Relaxed structures: SrMgZn

Films of SrMgZn were cut with (001), (100) or (101) faces. Each has the bulk's composition, and bare surfaces. Indices refer to the conventional cell of the ordered crystal (P4/nmm). The in-plane lattice was held at the bulk's, and all atoms relaxed.

SrMgZn (P4/nmm), relaxed in PBEsol:
{"group": "P4/nmm", "origin": 2, "cell": {"a": 4.526, "c": 7.971}, "sites": [["Mg", "2a", 0.25, 0.75, 0], ["Sr", "2c", 0.25, 0.25, 0.655], ["Zn", "2c", 0.25, 0.25, 0.2194]]}

SrMgZn (P4/nmm), relaxed in r2SCAN+rVV10+SOC:
{"group": "P4/nmm", "origin": 2, "cell": {"a": 4.568, "c": 7.96}, "sites": [["Mg", "2a", 0.25, 0.75, 0], ["Sr", "2c", 0.25, 0.25, 0.6555], ["Zn", "2c", 0.25, 0.25, 0.2172]]}

The (001) surface of SrMgZn (P4/nmm), 8.0 Å film, relaxed in r2SCAN:
6
Lattice="4.5884 0 0 0 4.5884 0 0 0 18.5279" pbc="T T F"
Sr 0 2.294 6.525
Zn 2.294 0 7.555
Mg 0 0 9.264
Mg 2.294 2.294 9.264
Zn 0 2.294 10.973
Sr 2.294 0 12.003

The (001) surface of SrMgZn (P4/nmm), 8.0 Å film, relaxed in PBEsol:
6
Lattice="4.526 0 0 0 4.526 0 0 0 18.5279" pbc="T T F"
Sr 0 2.263 6.527
Zn 2.263 0 7.529
Mg 0 0 9.264
Mg 2.263 2.263 9.264
Zn 0 2.263 10.999
Sr 2.263 0 12

The (001) surface of SrMgZn (P4/nmm), 8.0 Å film, relaxed in r2SCAN+rVV10+SOC:
6
Lattice="4.568 0 0 0 4.568 0 0 0 18.5279" pbc="T T F"
Sr 0 2.284 6.516
Zn 2.284 0 7.557
Mg 0 0 9.264
Mg 2.284 2.284 9.264
Zn 0 2.284 10.97
Sr 2.284 0 12.012

The (100) surface of SrMgZn (P4/nmm), 9.0 Å film, relaxed in r2SCAN:
12
Lattice="4.5884 0 0 0 8.0006 0 0 0 19.7709" pbc="T T F"
Sr 0 5.245 6.451
Mg 2.294 0.211 6.589
Zn 0 1.862 6.75
Zn 2.294 6.244 8.61
Sr 2.294 2.818 8.818
Mg 0 7.972 8.814
Mg 2.294 0.029 10.957
Sr 0 5.182 10.953
Zn 0 1.756 11.161
Zn 2.294 6.139 13.021
Mg 0 7.789 13.182
Sr 2.294 2.756 13.32

The (100) surface of SrMgZn (P4/nmm), 9.0 Å film, relaxed in PBEsol:
12
Lattice="4.526 0 0 0 7.9704 0 0 0 19.7709" pbc="T T F"
Sr 0 5.219 6.512
Mg 2.263 0.202 6.608
Zn 0 1.904 6.783
Zn 2.263 6.199 8.64
Sr 2.263 2.814 8.843
Mg 0 7.947 8.821
Mg 2.263 0.023 10.95
Sr 0 5.157 10.928
Zn 0 1.771 11.131
Zn 2.263 6.067 12.988
Mg 0 7.768 13.163
Sr 2.263 2.751 13.259

The (100) surface of SrMgZn (P4/nmm), 9.0 Å film, relaxed in r2SCAN+rVV10+SOC:
12
Lattice="4.568 0 0 0 7.9599 0 0 0 19.7709" pbc="T T F"
Sr 0 5.214 6.449
Mg 2.284 0.216 6.582
Zn 0 1.858 6.761
Zn 2.284 6.215 8.611
Sr 2.284 2.809 8.825
Mg 0 7.934 8.816
Sr 0 5.151 10.946
Mg 2.284 0.026 10.955
Zn 0 1.745 11.16
Zn 2.284 6.102 13.01
Mg 0 7.744 13.189
Sr 2.284 2.746 13.322

The (101) surface of SrMgZn (P4/nmm), 7.9 Å film, relaxed in r2SCAN:
12
Lattice="9.2226 0 0 0 4.5884 0 0 0 20.632" pbc="T T F"
Zn 6.863 0 6.897
Mg 8.059 2.294 7.631
Sr 4.644 2.294 7.698
Sr 1.238 0 8.802
Mg 7.061 0 9.595
Zn 4.273 0 10.245
Zn 8.616 2.294 10.387
Mg 5.828 2.294 11.037
Sr 2.429 2.294 11.83
Sr 8.244 0 12.934
Mg 4.83 0 13.001
Zn 6.026 2.294 13.735

The (101) surface of SrMgZn (P4/nmm), 7.9 Å film, relaxed in PBEsol:
12
Lattice="9.1658 0 0 0 4.526 0 0 0 20.632" pbc="T T F"
Zn 6.706 0 6.856
Mg 8.013 2.263 7.556
Sr 4.575 2.263 7.774
Sr 1.234 0 8.814
Mg 7.008 0 9.555
Zn 4.234 0 10.29
Zn 8.575 2.263 10.342
Mg 5.801 2.263 11.077
Sr 2.409 2.263 11.818
Sr 8.234 0 12.858
Mg 4.796 0 13.076
Zn 6.103 2.263 13.776

The (101) surface of SrMgZn (P4/nmm), 7.9 Å film, relaxed in r2SCAN+rVV10+SOC:
12
Lattice="9.177 0 0 0 4.568 0 0 0 20.632" pbc="T T F"
Zn 6.817 0 6.898
Mg 8.035 2.284 7.617
Sr 4.615 2.284 7.708
Sr 1.242 0 8.804
Mg 7.028 0 9.589
Zn 4.251 0 10.253
Zn 8.574 2.284 10.379
Mg 5.797 2.284 11.043
Sr 2.406 2.284 11.828
Sr 8.21 0 12.924
Mg 4.79 0 13.015
Zn 6.008 2.284 13.734
